Relaxed structures: Aea2 Si2CN4(100) on P63mc MgTe(10-10)

4 cells of Si2CN4(100) on 4 of MgTe(10-10), with [011] along [0001]; the film is strained by +3.2% and −2.6% in the plane and +0.1% along its normal. The learned potential PET-MAD placed the film on the substrate, for up to three pairs of terminations. DFT then relaxed up to 6 Å on each side of the interface, with the rest of the substrate held and the rest of the film rigid, and the same atoms of each slab alone.

The interface (28 C, 40 Mg, 112 N, 56 Si and 40 Te atoms), relaxed in r2SCAN+rVV10:
276
Lattice="0 7.4361 0 -18.2175 0 0 0 0 50.4" pbc="T T F"
Te -13.665 4.424 6.968
Te -9.111 4.424 6.968
Te -4.556 4.424 6.968
Te -0.002 4.424 6.968
Mg -13.662 6.939 7.828
Mg -9.107 6.939 7.828
Mg -4.553 6.939 7.828
Mg 0.001 6.939 7.828
Mg -15.941 3.749 8.391
Mg -11.387 3.749 8.391
Mg -6.832 3.749 8.391
Mg -2.278 3.749 8.391
Te -15.938 0.881 8.525
Te -11.383 0.881 8.525
Te -6.829 0.881 8.525
Te -2.275 0.881 8.525
Te -15.94 4.636 11.095
Te -11.386 4.636 11.095
Te -6.832 4.636 11.095
Te -2.277 4.636 11.095
Mg -15.942 7.42 11.187
Mg -11.387 7.42 11.187
Mg -6.833 7.42 11.187
Mg -2.279 7.42 11.187
Te -13.663 0.947 12.44
Te -9.109 0.947 12.44
Te -4.554 0.947 12.44
Te 0 0.947 12.44
Mg -13.663 3.738 12.44
Mg -9.109 3.738 12.44
Mg -4.554 3.738 12.44
Mg 0 3.738 12.44
Mg -13.663 0.02 15.07
Mg -9.109 0.02 15.07
Mg -4.554 0.02 15.07
Mg 0 0.02 15.07
Te -13.663 4.665 15.07
Te -9.109 4.665 15.07
Te -4.554 4.665 15.07
Te 0 4.665 15.07
Te -15.94 0.947 16.384
Te -11.386 0.947 16.384
Te -6.832 0.947 16.384
Te -2.277 0.947 16.384
Mg -15.94 3.738 16.384
Mg -11.386 3.738 16.384
Mg -6.832 3.738 16.384
Mg -2.277 3.738 16.384
Mg -15.94 0.02 19.014
Mg -11.386 0.02 19.014
Mg -6.832 0.02 19.014
Mg -2.277 0.02 19.014
Te -15.94 4.665 19.014
Te -11.386 4.665 19.014
Te -6.832 4.665 19.014
Te -2.277 4.665 19.014
Te -18.18 1.056 20.156
Mg -13.66 3.599 20.195
Mg -18.215 3.818 20.235
Te -13.646 0.826 20.288
Mg -9.131 3.591 20.372
Mg -4.596 3.757 20.352
Te -9.093 0.777 20.526
Te -4.513 0.979 20.487
Mg -17.504 0.077 22.621
Mg -13.569 6.971 22.746
Te -14.099 4.247 22.807
Te -0.09 4.957 22.752
Te -4.986 5.211 23.043
Te -9.557 4.433 23.059
Mg -8.802 7.164 23.401
Te -1.617 1.579 23.506
Mg -4.193 0.444 23.641
Mg -2.532 4.236 23.698
Mg -16.514 3.147 23.944
Te -6.687 1.65 23.962
Te -11.296 0.518 24.169
Te -15.511 0.623 24.276
Mg -12.007 3.639 24.505
Mg -7.317 4.671 24.69
N -8.121 6.582 25.634
N -3.749 0.925 25.739
Si -2.488 2.018 25.811
N -17.445 3.211 25.789
N -2.864 3.762 25.788
N -12.79 5.148 25.782
Si -7.133 0.46 26.092
Si -11.784 6.432 26.173
C -3.207 4.781 26.41
N -12.724 2.615 26.617
N -8.063 4.167 26.706
C -12.645 1.438 26.936
C -8.049 2.948 26.902
Si -16.702 4.225 26.866
N -3.51 5.819 26.922
N -7.953 1.755 26.994
Si -17.938 2.132 26.969
Si -13.392 4.176 26.991
N -17.227 5.777 26.993
Si -8.779 5.771 26.977
Si -4.196 0.016 27.05
C -17.124 6.971 27.075
N -12.492 0.264 27.175
N -17.039 0.722 27.198
N -1.389 1.809 27.161
N -10.486 5.708 27.161
N -5.902 7.297 27.201
N -15.081 3.893 27.293
N -17.306 3.122 28.41
N -12.763 4.677 28.541
N -8.208 6.432 28.509
N -3.603 0.719 28.553
Si -11.053 4.941 28.627
Si -1.944 1.165 28.668
Si -15.537 3.071 28.744
Si -6.51 6.693 28.702
N -10.244 3.456 28.852
N -14.826 1.613 29.053
N -5.72 5.257 29.133
N -0.996 7.254 29.058
C -10.008 2.316 29.185
C -5.398 4.101 29.227
C -14.604 0.451 29.295
N -5.022 2.961 29.315
C -0.893 6.097 29.355
N -9.728 1.192 29.511
N -14.368 6.748 29.553
Si -4.674 1.362 29.748
N -0.751 4.951 29.682
Si -0.19 3.386 29.807
Si -13.799 5.173 29.801
Si -9.258 7.014 29.765
N -6.115 0.427 29.922
N -1.554 2.328 29.901
N -10.661 6.015 29.928
N -15.193 4.178 29.976
N -3.831 1.367 31.274
N -17.494 3.226 31.274
N -12.939 5.085 31.274
N -8.385 6.944 31.274
Si -6.961 0.469 31.427
Si -2.406 2.328 31.427
Si -16.069 4.187 31.427
Si -11.515 6.046 31.427
N -11.946 0.193 31.806
N -7.392 2.052 31.806
N -2.837 3.911 31.806
N -16.501 5.77 31.806
C -12.204 1.354 31.967
C -7.649 3.213 31.967
C -3.095 5.072 31.967
C -16.758 6.931 31.967
N -16.961 0.674 32.121
N -12.407 2.533 32.121
N -7.853 4.392 32.121
N -3.298 6.251 32.121
Si -4.19 0.199 32.496
Si -17.853 2.058 32.496
Si -13.299 3.917 32.496
Si -8.744 5.776 32.496
N -1.327 1.749 32.647
N -14.991 3.608 32.647
N -10.436 5.467 32.647
N -5.882 7.327 32.647
N -3.605 0.818 34.002
N -17.268 2.677 34.002
N -12.713 4.536 34.002
N -8.159 6.395 34.002
Si -1.912 1.126 34.152
Si -15.575 2.986 34.152
Si -11.02 4.845 34.152
Si -6.466 6.704 34.152
N -14.687 1.599 34.525
N -10.132 3.458 34.525
N -5.578 5.317 34.525
N -1.024 7.176 34.525
C -14.481 0.421 34.684
C -9.927 2.28 34.684
C -5.373 4.139 34.684
C -0.818 5.998 34.684
N -9.666 1.121 34.847
N -5.111 2.979 34.847
N -0.557 4.839 34.847
N -14.22 6.698 34.847
Si -4.684 1.396 35.223
Si -0.13 3.255 35.223
Si -13.793 5.114 35.223
Si -9.239 6.973 35.223
N -6.111 0.437 35.374
N -1.556 2.296 35.374
N -15.219 4.155 35.374
N -10.665 6.014 35.374
N -3.831 1.367 36.723
N -17.494 3.226 36.723
N -12.939 5.085 36.723
N -8.385 6.944 36.723
Si -6.961 0.469 36.876
Si -2.406 2.328 36.876
Si -16.069 4.187 36.876
Si -11.515 6.046 36.876
N -11.946 0.193 37.255
N -7.392 2.052 37.255
N -2.837 3.911 37.255
N -16.501 5.77 37.255
C -12.204 1.354 37.416
C -7.649 3.213 37.416
C -3.095 5.072 37.416
C -16.758 6.931 37.416
N -16.961 0.674 37.571
N -12.407 2.533 37.571
N -7.853 4.392 37.571
N -3.298 6.251 37.571
Si -4.19 0.199 37.945
Si -17.853 2.058 37.945
Si -13.299 3.917 37.945
Si -8.744 5.776 37.945
N -1.327 1.749 38.097
N -14.991 3.608 38.097
N -10.436 5.467 38.097
N -5.882 7.327 38.097
N -3.608 0.847 39.439
N -17.271 2.706 39.439
N -12.717 4.565 39.439
N -8.163 6.424 39.439
Si -1.903 1.108 39.594
Si -15.566 2.967 39.594
Si -11.011 4.826 39.594
Si -6.457 6.685 39.594
N -14.735 1.516 39.931
N -10.181 3.375 39.931
N -5.626 5.234 39.931
N -1.072 7.093 39.931
C -14.465 0.385 40.245
C -9.91 2.244 40.245
C -5.356 4.103 40.245
C -0.801 5.962 40.245
N -9.582 1.138 40.583
N -5.027 2.997 40.583
N -0.473 4.856 40.583
N -14.136 6.715 40.583
Si -4.65 1.356 40.727
Si -0.096 3.215 40.727
Si -13.759 5.074 40.727
Si -9.204 6.933 40.727
N -6.088 0.397 40.828
N -1.533 2.256 40.828
N -15.196 4.115 40.828
N -10.642 5.974 40.828
N -3.691 1.082 42.175
N -17.354 2.941 42.175
N -12.799 4.8 42.175
N -8.245 6.659 42.175
Si -6.786 0.145 42.434
Si -2.232 2.004 42.434
Si -15.895 3.863 42.434
Si -11.341 5.722 42.434
C -11.984 1.024 43.036
Si -17.826 1.519 42.987
N -7.293 1.707 42.967
C -7.43 2.883 43.036
Si -13.272 3.378 42.987
N -2.738 3.566 42.967
C -2.876 4.742 43.036
Si -8.718 5.237 42.987
N -16.401 5.425 42.967
C -16.539 6.601 43.036
Si -4.163 7.096 42.987
N -11.847 7.284 42.967
N -16.599 0.392 43.104
N -12.044 2.251 43.104
N -7.49 4.11 43.104
N -2.936 5.969 43.104
N -1.132 1.27 43.441
N -14.795 3.129 43.441
N -10.241 4.988 43.441
N -5.686 6.847 43.441

The strained slab of Aea2 Si2CN4(100) alone (28 C, 112 N and 56 Si atoms), relaxed in r2SCAN+rVV10:
196
Lattice="0 7.4361 0 -18.2175 0 0 0 0 30.72" pbc="T T F"
N -8.601 0.071 6.623
N -4.045 1.878 6.598
N -17.723 3.812 6.63
N -13.163 5.658 6.624
N -2.642 4.384 6.732
N -11.725 0.715 6.84
N -16.28 6.301 6.848
C -12.258 1.808 6.931
N -7.161 2.564 6.853
C -7.699 3.656 6.94
C -3.151 5.48 6.893
C -16.813 7.395 6.93
Si -7.311 0.93 7.044
N -17.263 1.062 6.975
Si -2.768 2.761 7.004
N -12.709 2.911 6.985
Si -16.431 4.669 7.047
N -8.152 4.758 6.992
Si -11.874 6.519 7.042
N -3.59 6.581 7.017
Si -4.313 0.583 7.604
Si -17.987 2.488 7.6
Si -13.431 4.341 7.601
Si -8.873 6.192 7.602
N -6.002 0.222 7.877
N -1.455 2.101 7.871
N -15.117 3.963 7.875
N -10.561 5.817 7.875
N -3.631 0.883 9.203
N -17.299 2.752 9.203
N -12.744 4.611 9.204
N -8.19 6.465 9.206
Si -1.93 1.194 9.3
Si -15.597 3.053 9.301
Si -11.041 4.911 9.302
Si -6.488 6.762 9.307
N -14.72 1.599 9.413
N -10.164 3.458 9.419
N -5.611 5.311 9.43
N -1.044 7.181 9.418
C -14.514 0.462 9.783
C -9.958 2.32 9.785
C -5.403 4.172 9.789
C -0.845 6.042 9.784
N -9.708 1.194 10.133
N -5.15 3.045 10.129
N -0.601 4.914 10.132
N -14.263 6.773 10.133
Si -4.689 1.43 10.446
Si -0.139 3.298 10.448
Si -13.801 5.156 10.448
Si -9.247 7.014 10.448
N -6.089 0.416 10.598
N -1.536 2.28 10.596
N -15.198 4.138 10.598
N -10.645 5.997 10.598
N -3.824 1.361 11.939
N -17.487 3.22 11.939
N -12.932 5.079 11.939
N -8.378 6.938 11.939
Si -6.954 0.463 12.091
Si -2.399 2.322 12.091
Si -16.062 4.181 12.091
Si -11.508 6.04 12.091
N -11.939 0.187 12.47
N -7.385 2.046 12.47
N -2.831 3.905 12.47
N -16.494 5.764 12.47
C -12.197 1.348 12.632
C -7.642 3.207 12.632
C -3.088 5.066 12.632
C -16.751 6.925 12.632
N -16.954 0.668 12.786
N -12.4 2.527 12.786
N -7.846 4.386 12.786
N -3.291 6.245 12.786
Si -4.183 0.193 13.161
Si -17.846 2.052 13.161
Si -13.292 3.911 13.161
Si -8.737 5.77 13.161
N -1.32 1.743 13.312
N -14.984 3.602 13.312
N -10.429 5.461 13.312
N -5.875 7.321 13.312
N -3.598 0.812 14.667
N -17.261 2.671 14.667
N -12.707 4.53 14.667
N -8.152 6.389 14.667
Si -1.905 1.12 14.817
Si -15.568 2.979 14.817
Si -11.013 4.839 14.817
Si -6.459 6.697 14.817
N -14.68 1.593 15.19
N -10.125 3.452 15.19
N -5.571 5.311 15.19
N -1.016 7.17 15.19
C -14.474 0.415 15.349
C -9.92 2.274 15.349
C -5.366 4.133 15.349
C -0.811 5.992 15.349
N -9.659 1.115 15.512
N -5.104 2.974 15.512
N -0.55 4.833 15.512
N -14.213 6.692 15.512
Si -4.677 1.39 15.888
Si -0.123 3.249 15.888
Si -13.786 5.108 15.888
Si -9.232 6.967 15.888
N -6.104 0.431 16.039
N -1.549 2.29 16.039
N -15.212 4.149 16.039
N -10.658 6.008 16.039
N -3.824 1.361 17.388
N -17.487 3.22 17.388
N -12.932 5.079 17.388
N -8.378 6.938 17.388
Si -6.954 0.463 17.541
Si -2.399 2.322 17.541
Si -16.062 4.181 17.541
Si -11.508 6.04 17.541
N -11.939 0.187 17.92
N -7.385 2.046 17.92
N -2.831 3.905 17.92
N -16.494 5.764 17.92
C -12.197 1.348 18.081
C -7.642 3.207 18.081
C -3.088 5.066 18.081
C -16.751 6.925 18.081
N -16.954 0.668 18.236
N -12.4 2.527 18.236
N -7.846 4.386 18.236
N -3.291 6.245 18.236
Si -4.183 0.193 18.61
Si -17.846 2.052 18.61
Si -13.292 3.911 18.61
Si -8.737 5.77 18.61
N -1.32 1.743 18.762
N -14.984 3.602 18.762
N -10.429 5.461 18.762
N -5.875 7.321 18.762
N -3.601 0.841 20.104
N -17.265 2.7 20.104
N -12.71 4.559 20.104
N -8.156 6.418 20.104
Si -1.896 1.102 20.259
Si -15.559 2.961 20.259
Si -11.005 4.82 20.259
Si -6.45 6.679 20.259
N -14.728 1.51 20.596
N -10.174 3.369 20.596
N -5.619 5.228 20.596
N -1.065 7.087 20.596
C -14.458 0.379 20.91
C -9.903 2.238 20.91
C -5.349 4.097 20.91
C -0.794 5.956 20.91
N -9.575 1.132 21.248
N -5.02 2.991 21.248
N -0.466 4.85 21.248
N -14.129 6.709 21.248
Si -4.643 1.35 21.392
Si -0.089 3.209 21.392
Si -13.752 5.068 21.392
Si -9.197 6.927 21.392
N -6.08 0.391 21.493
N -1.526 2.25 21.493
N -15.189 4.109 21.493
N -10.635 5.968 21.493
N -3.684 1.076 22.84
N -17.347 2.935 22.84
N -12.792 4.794 22.84
N -8.238 6.653 22.84
Si -6.779 0.139 23.099
Si -2.225 1.998 23.099
Si -15.888 3.857 23.099
Si -11.334 5.716 23.099
N -7.286 1.701 23.632
N -2.731 3.56 23.632
N -16.394 5.419 23.632
N -11.84 7.278 23.632
C -11.977 1.018 23.701
Si -17.819 1.513 23.652
C -7.423 2.877 23.701
Si -13.265 3.372 23.652
C -2.869 4.736 23.701
Si -8.711 5.231 23.652
C -16.532 6.595 23.701
Si -4.156 7.09 23.652
N -16.592 0.386 23.769
N -12.037 2.245 23.769
N -7.483 4.104 23.769
N -2.929 5.963 23.769
N -1.125 1.264 24.106
N -14.788 3.123 24.106
N -10.234 4.982 24.106
N -5.679 6.841 24.106
